Relaxed point defects in BaNiSi (P213)

Each is one defect in a periodic cell, named by the atoms that it adds and removes. Nearby atoms may have rearranged, and its site needn't be the most stable one. Unless it was free, the lattice is the bulk crystal's, which may come from another functional.

One Ba vacancy (Ba15Ni16Si16), relaxed in r2SCAN:
47
Lattice="6.4679 -6.4679 -6.4679 6.4679 6.4679 -6.4679 6.4679 6.4679 6.4679" pbc="T T T"
Si 10.65 0.946 -10.645
Ni 12.279 0.63 -9.039
Si 13.9 2.251 -8.761
Ba 10.648 2.281 -7.426
Ni 7.114 3.856 -7.111
Ni 13.583 3.86 -7.121
Ni 10.328 -0.653 -5.821
Ni 10.364 5.812 -5.838
Ni 16.792 5.825 -5.821
Si 8.719 -2.293 -5.503
Ba 7.398 0.942 -5.518
Si 8.758 4.182 -5.522
Si 15.203 4.18 -5.508
Ba 5.561 -2.379 -4.219
Si 4.203 0.963 -4.188
Si 10.647 0.96 -4.2
Ba 11.977 4.181 -4.187
Ba 5.591 4.281 -4.205
Si 10.642 7.433 -4.217
Ni 9.06 2.598 -3.872
Ni 5.835 0.639 -2.595
Ni 12.293 0.646 -2.612
Ni 12.283 7.115 -2.607
Ba 8.717 5.561 -2.379
Ba 8.767 -0.961 -2.294
Si 7.431 2.28 -2.265
Si 13.882 2.29 -2.286
Ba 15.216 5.509 -2.287
Si 13.896 8.735 -2.288
Ba 2.263 -0.876 -2.187
Si 5.519 -0.975 -0.977
Si 11.959 5.519 -0.975
Ba 10.642 8.767 -0.961
Ba 4.089 2.249 -0.907
Ba 10.749 2.263 -0.876
Si 5.493 5.491 -0.948
Ni 13.566 3.896 -0.656
Ni 7.107 3.873 -0.633
Ni 10.341 5.835 0.639
Ba 7.41 0.95 0.93
Ba 7.418 7.398 0.942
Si 8.748 4.203 0.963
Ba 5.507 4.174 2.299
Ni 2.52 2.52 2.52
Ni 9.066 2.596 2.592
Ni 9.064 9.06 2.598
Si 5.558 5.558 5.558

One Ni vacancy (Ba16Ni15Si16), relaxed in r2SCAN:
47
Lattice="6.4679 -6.4679 -6.4679 6.4679 6.4679 -6.4679 6.4679 6.4679 6.4679" pbc="T T T"
Si 10.678 0.971 -10.672
Ni 12.263 0.617 -9.045
Si 13.759 2.214 -8.553
Si 11.965 -0.956 -7.419
Ba 10.57 2.275 -7.373
Si 11.985 5.498 -7.424
Ni 7.101 3.891 -7.102
Ni 13.564 3.876 -7.063
Ni 10.359 5.796 -5.851
Ni 10.343 -0.595 -5.84
Ni 16.826 5.834 -5.835
Si 8.682 -2.085 -5.645
Ba 7.369 0.993 -5.535
Si 8.732 4.21 -5.497
Si 15.224 4.203 -5.509
Si 10.851 7.291 -4.254
Ba 5.505 -2.29 -4.154
Si 4.202 0.961 -4.199
Si 10.671 0.959 -4.18
Ba 12.031 4.102 -4.193
Ba 5.536 4.182 -4.18
Ni 9.064 2.591 -3.868
Ni 5.829 0.636 -2.584
Ni 12.302 0.633 -2.577
Ni 12.341 7.096 -2.592
Ba 15.21 5.563 -2.366
Ba 8.737 -0.976 -2.343
Ba 2.288 -0.932 -2.286
Si 7.429 2.269 -2.266
Si 13.907 2.264 -2.257
Ba 8.782 5.505 -2.29
Si 13.895 8.756 -2.265
Ba 4.178 2.314 -0.963
Si 11.98 5.517 -0.97
Ba 10.593 8.737 -0.976
Ba 10.65 2.288 -0.932
Ni 13.553 3.891 -0.672
Ni 7.104 3.883 -0.639
Ni 10.351 5.829 0.636
Ba 7.461 0.933 0.901
Si 8.737 4.202 0.961
Ba 7.401 7.369 0.993
Ba 1.102 1.102 1.102
Ba 5.492 4.125 2.269
Ni 9.059 2.6 2.596
Ni 9.067 9.064 2.591
Si 5.525 5.525 5.525

One Si vacancy (Ba16Ni16Si15), relaxed in r2SCAN:
47
Lattice="6.4679 -6.4679 -6.4679 6.4679 6.4679 -6.4679 6.4679 6.4679 6.4679" pbc="T T T"
Si 10.685 1.051 -10.616
Ni 12.313 0.647 -9.046
Ba 8.781 -0.933 -8.751
Si 13.909 2.274 -8.754
Ba 10.653 2.313 -7.401
Ni 7.115 -2.578 -7.091
Ni 13.552 3.866 -7.131
Ni 7.345 3.602 -7.027
Ni 10.334 -0.663 -5.852
Ni 10.358 5.845 -5.821
Ni 16.538 5.909 -5.59
Si 8.742 -2.286 -5.495
Ba 7.401 0.91 -5.527
Si 15.156 4.135 -5.519
Si 8.788 4.218 -5.417
Ba 5.541 -2.278 -4.177
Si 10.603 0.949 -4.247
Ba 5.516 4.181 -4.212
Ba 12.003 4.185 -4.155
Si 10.65 7.441 -4.194
Ni 9.061 2.589 -3.838
Ni 12.377 0.877 -2.865
Ni 5.821 0.632 -2.607
Ni 12.273 7.084 -2.602
Si 7.424 2.262 -2.277
Si 13.987 2.32 -2.25
Ba 8.759 5.541 -2.278
Si 13.884 8.689 -2.333
Ba 8.76 -0.932 -2.247
Si 5.492 -0.962 -0.977
Ba 10.648 2.256 -0.952
Si 5.506 5.491 -0.976
Si 11.959 5.492 -0.962
Ba 4.19 2.291 -0.927
Ba 10.689 8.76 -0.932
Ni 7.1 3.861 -0.647
Ni 10.328 5.821 0.632
Ba 0.895 0.895 0.895
Ba 7.378 0.941 0.933
Ba 7.409 7.401 0.91
Si 8.73 4.191 0.956
Ba 5.536 4.221 2.292
Si 10.659 7.424 2.262
Ni 2.589 2.589 2.589
Ni 9.057 2.63 2.593
Ni 9.098 9.061 2.589
Ba 8.724 5.516 4.181
